Relaxed crystal structures

TcAg2Zn (P4/nmm), relaxed in r2SCAN:
{"group": "P4/nmm", "origin": 2, "cell": {"a": 2.857, "c": 16.678}, "sites": [["Tc", "2c", 0.25, 0.25, 0.0449], ["Ag", "2c", 0.25, 0.25, 0.4371], ["Ag", "2c", 0.25, 0.25, 0.6885], ["Zn", "2c", 0.25, 0.25, 0.8461]]}

TcAg2Zn (P-3m1), relaxed in r2SCAN:
{"group": "P-3m1", "cell": {"a": 2.813, "c": 18.226}, "sites": [["Tc", "2d", "1/3", "2/3", 0.0548], ["Zn", "2d", "2/3", "1/3", 0.175], ["Ag", "2c", 0, 0, 0.2991], ["Ag", "2d", "1/3", "2/3", 0.4332]]}

Ag2Zn (P-3m1), no spin, relaxed in r2SCAN:
{"group": "P-3m1", "cell": {"a": 2.879, "c": 6.807}, "sites": [["Zn", "1a", 0, 0, 0], ["Ag", "2d", "1/3", "2/3", 0.323]]}

Ag2Zn (I4/mmm), no spin, relaxed in r2SCAN:
{"group": "I4/mmm", "cell": {"a": 3.146, "c": 9.745}, "sites": [["Ag", "4e", 0, 0, 0.3434], ["Zn", "2a", 0, 0, 0]]}

Ag2Cd (Cmcm), no spin, relaxed in r2SCAN:
{"group": "Cmcm", "cell": {"a": 8.896, "b": 5.05, "c": 4.851}, "sites": [["Cd", "4c", 0, 0.1797, 0.25], ["Ag", "8g", 0.3321, 0.1736, 0.25]]}

TcAg2Zn (P4/nmm), relaxed in r2SCAN:
{"group": "P4/nmm", "origin": 2, "cell": {"a": 2.954, "c": 28.769}, "sites": [["Tc", "2c", 0.25, 0.25, 0.0247], ["Zn", "2c", 0.75, 0.75, 0.0828], ["Tc", "2c", 0.25, 0.25, 0.1382], ["Zn", "2c", 0.75, 0.75, 0.1954], ["Ag", "2c", 0.25, 0.25, 0.2564], ["Ag", "2c", 0.75, 0.75, 0.3264], ["Ag", "2c", 0.25, 0.25, 0.396], ["Ag", "2c", 0.75, 0.75, 0.4653]]}

TcAg2Zn (P-3m1), relaxed in r2SCAN:
{"group": "P-3m1", "cell": {"a": 5.612, "c": 45.736}, "sites": [["Tc", "2d", "1/3", "2/3", 0.0256], ["Tc", "6i", 0.8316, 0.1684, 0.0248], ["Tc", "2d", "2/3", "1/3", 0.0691], ["Tc", "6i", 0.1643, 0.8357, 0.0697], ["Tc", "2d", "1/3", "2/3", 0.1158], ["Zn", "6i", 0.8337, 0.1663, 0.1176], ["Tc", "2c", 0, 0, 0.1645], ["Zn", "6i", 0.4979, 0.5021, 0.1642], ["Zn", "2d", "2/3", "1/3", 0.2107], ["Zn", "6i", 0.1626, 0.8374, 0.2115], ["Ag", "2c", 0, 0, 0.2618], ["Ag", "6i", 0.5002, 0.4998, 0.2598], ["Ag", "2d", "1/3", "2/3", 0.3132], ["Ag", "6i", 0.8328, 0.1672, 0.3138], ["Ag", "2d", "2/3", "1/3", 0.3672], ["Ag", "6i", 0.1667, 0.8333, 0.3669], ["Ag", "2c", 0, 0, 0.4203], ["Ag", "6i", 0.5, 0.5, 0.4201], ["Ag", "2d", "1/3", "2/3", 0.4733], ["Ag", "6i", 0.8332, 0.1668, 0.4734]]}

Tc2Ag2Zn (P-3m1), no spin, relaxed in r2SCAN:
{"group": "P-3m1", "cell": {"a": 2.788, "c": 22.732}, "sites": [["Tc", "2d", "1/3", "2/3", 0.0512], ["Tc", "2d", "2/3", "1/3", 0.1405], ["Zn", "2d", "1/3", "2/3", 0.2372], ["Ag", "2c", 0, 0, 0.3377], ["Ag", "2d", "2/3", "1/3", 0.446]]}

TcAg2Zn (P-3m1), relaxed in r2SCAN:
{"group": "P-3m1", "cell": {"a": 2.815, "c": 182.194}, "sites": [["Zn", "2d", "1/3", "2/3", 0.0059], ["Tc", "2d", "2/3", "1/3", 0.0179], ["Tc", "2d", "1/3", "2/3", 0.0288], ["Zn", "2d", "2/3", "1/3", 0.0408], ["Zn", "2d", "1/3", "2/3", 0.0526], ["Tc", "2d", "2/3", "1/3", 0.0646], ["Tc", "2d", "1/3", "2/3", 0.0755], ["Zn", "2d", "2/3", "1/3", 0.0876], ["Zn", "2d", "1/3", "2/3", 0.0993], ["Tc", "2d", "2/3", "1/3", 0.1113], ["Tc", "2d", "1/3", "2/3", 0.1223], ["Zn", "2d", "2/3", "1/3", 0.1343], ["Zn", "2d", "1/3", "2/3", 0.146], ["Tc", "2d", "2/3", "1/3", 0.158], ["Tc", "2d", "1/3", "2/3", 0.169], ["Zn", "2d", "2/3", "1/3", 0.181], ["Zn", "2d", "1/3", "2/3", 0.1927], ["Tc", "2d", "2/3", "1/3", 0.2047], ["Tc", "2d", "1/3", "2/3", 0.2157], ["Zn", "2d", "2/3", "1/3", 0.2277], ["Ag", "2c", 0, 0, 0.2401], ["Ag", "2d", "1/3", "2/3", 0.2535], ["Ag", "2d", "2/3", "1/3", 0.2668], ["Ag", "2c", 0, 0, 0.2802], ["Ag", "2d", "1/3", "2/3", 0.2935], ["Ag", "2d", "2/3", "1/3", 0.3068], ["Ag", "2c", 0, 0, 0.3201], ["Ag", "2d", "1/3", "2/3", 0.3334], ["Ag", "2d", "2/3", "1/3", 0.3468], ["Ag", "2c", 0, 0, 0.3601], ["Ag", "2d", "1/3", "2/3", 0.3734], ["Ag", "2d", "2/3", "1/3", 0.3868], ["Ag", "2c", 0, 0, 0.4001], ["Ag", "2d", "1/3", "2/3", 0.4134], ["Ag", "2d", "2/3", "1/3", 0.4267], ["Ag", "2c", 0, 0, 0.44], ["Ag", "2d", "1/3", "2/3", 0.4534], ["Ag", "2d", "2/3", "1/3", 0.4667], ["Ag", "2c", 0, 0, 0.48], ["Ag", "2d", "1/3", "2/3", 0.4933]]}

TcAg2Zn (P-3m1), relaxed in r2SCAN:
{"group": "P-3m1", "cell": {"a": 2.795, "c": 73.59}, "sites": [["Tc", "2d", "1/3", "2/3", 0.0136], ["Zn", "2d", "2/3", "1/3", 0.0439], ["Tc", "2d", "1/3", "2/3", 0.0731], ["Zn", "2d", "2/3", "1/3", 0.1027], ["Tc", "2d", "1/3", "2/3", 0.1321], ["Zn", "2d", "2/3", "1/3", 0.1616], ["Tc", "2d", "1/3", "2/3", 0.1911], ["Zn", "2d", "2/3", "1/3", 0.2202], ["Ag", "2c", 0, 0, 0.2508], ["Ag", "2d", "1/3", "2/3", 0.2841], ["Ag", "2d", "2/3", "1/3", 0.3175], ["Ag", "2c", 0, 0, 0.3507], ["Ag", "2d", "1/3", "2/3", 0.3838], ["Ag", "2d", "2/3", "1/3", 0.417], ["Ag", "2c", 0, 0, 0.4502], ["Ag", "2d", "1/3", "2/3", 0.4834]]}

TcAg2Zn (R-3m), relaxed in r2SCAN:
{"group": "R-3m", "cell": {"a": 2.809, "c": 54.831}, "sites": [["Zn", "6c", 0, 0, 0.0585], ["Ag", "6c", 0, 0, 0.189], ["Tc", "6c", 0, 0, 0.315], ["Ag", "6c", 0, 0, 0.4331]]}

TcAg2Zn (P-31m), relaxed in r2SCAN:
{"group": "P-31m", "cell": {"a": 4.868, "c": 54.748}, "sites": [["Tc", "6k", 0.3333, 0, 0.0182], ["Zn", "6k", 0.6666, 0, 0.0584], ["Tc", "6k", 0.3332, 0, 0.0986], ["Tc", "6k", 0.6667, 0, 0.135], ["Zn", "6k", 0.3332, 0, 0.175], ["Ag", "6k", 0.6687, 0, 0.2162], ["Zn", "2e", 0, 0, 0.2597], ["Ag", "4h", "1/3", "2/3", 0.2599], ["Ag", "6k", 0.3293, 0, 0.3035], ["Zn", "2e", 0, 0, 0.3471], ["Ag", "4h", "1/3", "2/3", 0.3471], ["Ag", "6k", 0.6706, 0, 0.3906], ["Zn", "2e", 0, 0, 0.4341], ["Ag", "4h", "1/3", "2/3", 0.4342], ["Ag", "6k", 0.331, 0, 0.4778]]}

TcAg2Zn (Fm-3m), relaxed in r2SCAN:
{"group": "Fm-3m", "cell": {"a": 6.382}, "sites": [["Tc", "4a", 0, 0, 0], ["Zn", "4b", 0.5, 0.5, 0.5], ["Ag", "8c", 0.25, 0.25, 0.25]]}

TcAg2Zn (P-31m), relaxed in r2SCAN:
{"group": "P-31m", "cell": {"a": 4.864, "c": 54.817}, "sites": [["Tc", "6k", 0.3334, 0, 0.0182], ["Zn", "6k", 0.6666, 0, 0.0585], ["Tc", "2e", 0, 0, 0.0989], ["Tc", "4h", "1/3", "2/3", 0.0989], ["Tc", "6k", 0.6668, 0, 0.1353], ["Zn", "2e", 0, 0, 0.1753], ["Zn", "4h", "1/3", "2/3", 0.1753], ["Ag", "6k", 0.6685, 0, 0.2165], ["Zn", "2e", 0, 0, 0.2599], ["Ag", "4h", "1/3", "2/3", 0.2601], ["Ag", "6k", 0.3293, 0, 0.3037], ["Zn", "2e", 0, 0, 0.3472], ["Ag", "4h", "1/3", "2/3", 0.3472], ["Ag", "6k", 0.6706, 0, 0.3907], ["Zn", "2e", 0, 0, 0.4342], ["Ag", "4h", "1/3", "2/3", 0.4343], ["Ag", "6k", 0.331, 0, 0.4778]]}

TcAg2Zn (P2/m), relaxed in r2SCAN:
{"group": "P2/m", "cell": {"a": 4.853, "b": 2.816, "c": 91.405, "beta": 90.89}, "sites": [["Tc", "2m", 0.3364, 0, 0.0109], ["Tc", "2n", 0.8364, 0.5, 0.0109], ["Zn", "2m", 0.6777, 0, 0.035], ["Zn", "2n", 0.1777, 0.5, 0.035], ["Tc", "2m", 0.3505, 0, 0.0591], ["Tc", "2n", 0.8505, 0.5, 0.0591], ["Tc", "2m", 0.6905, 0, 0.0809], ["Tc", "2n", 0.1905, 0.5, 0.0809], ["Zn", "2m", 0.3632, 0, 0.105], ["Zn", "2n", 0.8633, 0.5, 0.105], ["Tc", "2m", 0.7044, 0, 0.1291], ["Tc", "2n", 0.2044, 0.5, 0.1291], ["Tc", "2m", 0.3771, 0, 0.1509], ["Tc", "2n", 0.8772, 0.5, 0.1509], ["Zn", "2m", 0.7201, 0, 0.1749], ["Zn", "2n", 0.2162, 0.5, 0.1748], ["Ag", "2m", 0.3902, 0, 0.1992], ["Ag", "2n", 0.8927, 0.5, 0.2001], ["Zn", "2m", 0.0548, 0, 0.2253], ["Ag", "2n", 0.5559, 0.5, 0.2256], ["Ag", "2m", 0.714, 0, 0.2521], ["Ag", "2n", 0.2086, 0.5, 0.2506], ["Ag", "2m", 0.3732, 0, 0.2774], ["Ag", "2n", 0.8785, 0.5, 0.2788], ["Zn", "2m", 0.0341, 0, 0.304], ["Ag", "2n", 0.5336, 0.5, 0.3039], ["Ag", "2m", 0.6962, 0, 0.3304], ["Ag", "2n", 0.1914, 0.5, 0.3292], ["Ag", "2m", 0.3585, 0, 0.356], ["Ag", "2n", 0.8633, 0.5, 0.3571], ["Zn", "2m", 0.0205, 0, 0.3824], ["Ag", "2n", 0.5206, 0.5, 0.3824], ["Ag", "2m", 0.6823, 0, 0.4088], ["Ag", "2n", 0.1773, 0.5, 0.4076], ["Ag", "2m", 0.3441, 0, 0.4344], ["Ag", "2n", 0.8491, 0.5, 0.4356], ["Zn", "2m", 0.0063, 0, 0.4608], ["Ag", "2n", 0.5063, 0.5, 0.4608], ["Ag", "2m", 0.6688, 0, 0.4872], ["Ag", "2n", 0.1638, 0.5, 0.486]]}

TcAg2Zn (P4/nmm), no spin, relaxed in r2SCAN:
{"group": "P4/nmm", "origin": 2, "cell": {"a": 2.942, "c": 14.502}, "sites": [["Tc", "2c", 0.25, 0.25, 0.0498], ["Zn", "2c", 0.75, 0.75, 0.1689], ["Ag", "2c", 0.25, 0.25, 0.2905], ["Ag", "2c", 0.75, 0.75, 0.4301]]}

TcAg2Zn (P4/nmm), no spin, relaxed in r2SCAN:
{"group": "P4/nmm", "origin": 2, "cell": {"a": 2.936, "c": 146.012}, "sites": [["Zn", "2c", 0.25, 0.25, 0.0055], ["Tc", "2c", 0.75, 0.75, 0.0175], ["Tc", "2c", 0.25, 0.25, 0.0273], ["Zn", "2c", 0.75, 0.75, 0.0393], ["Zn", "2c", 0.25, 0.25, 0.0503], ["Tc", "2c", 0.75, 0.75, 0.0623], ["Tc", "2c", 0.25, 0.25, 0.0722], ["Zn", "2c", 0.75, 0.75, 0.0842], ["Zn", "2c", 0.25, 0.25, 0.0951], ["Tc", "2c", 0.75, 0.75, 0.1072], ["Tc", "2c", 0.25, 0.25, 0.117], ["Zn", "2c", 0.75, 0.75, 0.129], ["Zn", "2c", 0.25, 0.25, 0.14], ["Tc", "2c", 0.75, 0.75, 0.152], ["Tc", "2c", 0.25, 0.25, 0.1618], ["Zn", "2c", 0.75, 0.75, 0.1738], ["Zn", "2c", 0.25, 0.25, 0.1848], ["Tc", "2c", 0.75, 0.75, 0.1969], ["Tc", "2c", 0.25, 0.25, 0.2067], ["Zn", "2c", 0.75, 0.75, 0.2185], ["Ag", "2c", 0.25, 0.25, 0.2306], ["Ag", "2c", 0.75, 0.75, 0.2445], ["Ag", "2c", 0.25, 0.25, 0.2583], ["Ag", "2c", 0.75, 0.75, 0.2721], ["Ag", "2c", 0.25, 0.25, 0.2859], ["Ag", "2c", 0.75, 0.75, 0.2997], ["Ag", "2c", 0.25, 0.25, 0.3136], ["Ag", "2c", 0.75, 0.75, 0.3274], ["Ag", "2c", 0.25, 0.25, 0.3412], ["Ag", "2c", 0.75, 0.75, 0.355], ["Ag", "2c", 0.25, 0.25, 0.3688], ["Ag", "2c", 0.75, 0.75, 0.3826], ["Ag", "2c", 0.25, 0.25, 0.3964], ["Ag", "2c", 0.75, 0.75, 0.4102], ["Ag", "2c", 0.25, 0.25, 0.424], ["Ag", "2c", 0.75, 0.75, 0.4379], ["Ag", "2c", 0.25, 0.25, 0.4517], ["Ag", "2c", 0.75, 0.75, 0.4655], ["Ag", "2c", 0.25, 0.25, 0.4793], ["Ag", "2c", 0.75, 0.75, 0.4931]]}

TcAg2Zn (P4/nmm), relaxed in r2SCAN:
{"group": "P4/nmm", "origin": 2, "cell": {"a": 3.014, "c": 68.999}, "sites": [["Tc", "2c", 0.25, 0.25, 0.01], ["Tc", "2c", 0.25, 0.25, 0.0567], ["Tc", "2c", 0.25, 0.25, 0.1435], ["Tc", "2c", 0.25, 0.25, 0.8766], ["Tc", "2c", 0.25, 0.25, 0.9233], ["Ag", "2c", 0.25, 0.25, 0.1914], ["Ag", "2c", 0.25, 0.25, 0.2969], ["Ag", "2c", 0.25, 0.25, 0.3458], ["Ag", "2c", 0.25, 0.25, 0.402], ["Ag", "2c", 0.25, 0.25, 0.4579], ["Ag", "2c", 0.25, 0.25, 0.514], ["Ag", "2c", 0.25, 0.25, 0.57], ["Ag", "2c", 0.25, 0.25, 0.626], ["Ag", "2c", 0.25, 0.25, 0.7315], ["Ag", "2c", 0.25, 0.25, 0.78], ["Zn", "2c", 0.25, 0.25, 0.1], ["Zn", "2c", 0.25, 0.25, 0.2444], ["Zn", "2c", 0.25, 0.25, 0.6787], ["Zn", "2c", 0.25, 0.25, 0.8326], ["Zn", "2c", 0.25, 0.25, 0.9667]]}
